Relaxed structures from a DFT study of a free-standing 0.44 nm diameter [001] nanowire of WSi2 (I4/mmm); 9 atoms per repeat

They can include metastable forms, forms that only their symmetry keeps from distorting, and reference structures, such as a clean host or a free molecule. Many lattices were held, and may come from another functional.

A wire (6 Si and 3 W atoms), relaxed in PBEsol:
9
Lattice="7.8023 0 0 0 14.4 0 0 -7.2 12.4708" pbc="T F F"
W 3.918 3.939 4.588
Si 1.632 4.308 5.258
Si 6.201 4.316 5.265
Si 2.712 2.244 6.161
Si 5.122 2.245 6.158
W 0.015 2.88 6.4
W 3.916 4.541 6.816
Si 1.709 3.965 7.735
Si 6.121 3.962 7.738

A wire (6 Si and 3 W atoms), relaxed in PBEsol:
9
Lattice="7.8023 0 0 0 14.4 0 0 -7.2 12.4708" pbc="T F F"
Si 1.438 4.081 4.933
Si 6.364 4.08 4.933
W 3.901 4.373 5.102
Si 2.694 2.341 6.235
Si 5.108 2.341 6.235
W 0 2.65 6.236
W 3.901 4.374 7.368
Si 1.439 4.081 7.538
Si 6.364 4.08 7.538

A wire (6 Si and 3 W atoms, spin-polarized), relaxed in r2SCAN:
9
Lattice="7.8023 0 0 0 14.4 0 0 -7.2 12.4708" pbc="T F F"
W 3.916 4.021 4.603
Si 1.595 4.265 5.23
Si 6.237 4.269 5.233
Si 2.727 2.265 6.166
Si 5.107 2.266 6.164
W 0.015 2.839 6.435
W 3.916 4.549 6.848
Si 1.709 3.964 7.719
Si 6.123 3.964 7.72
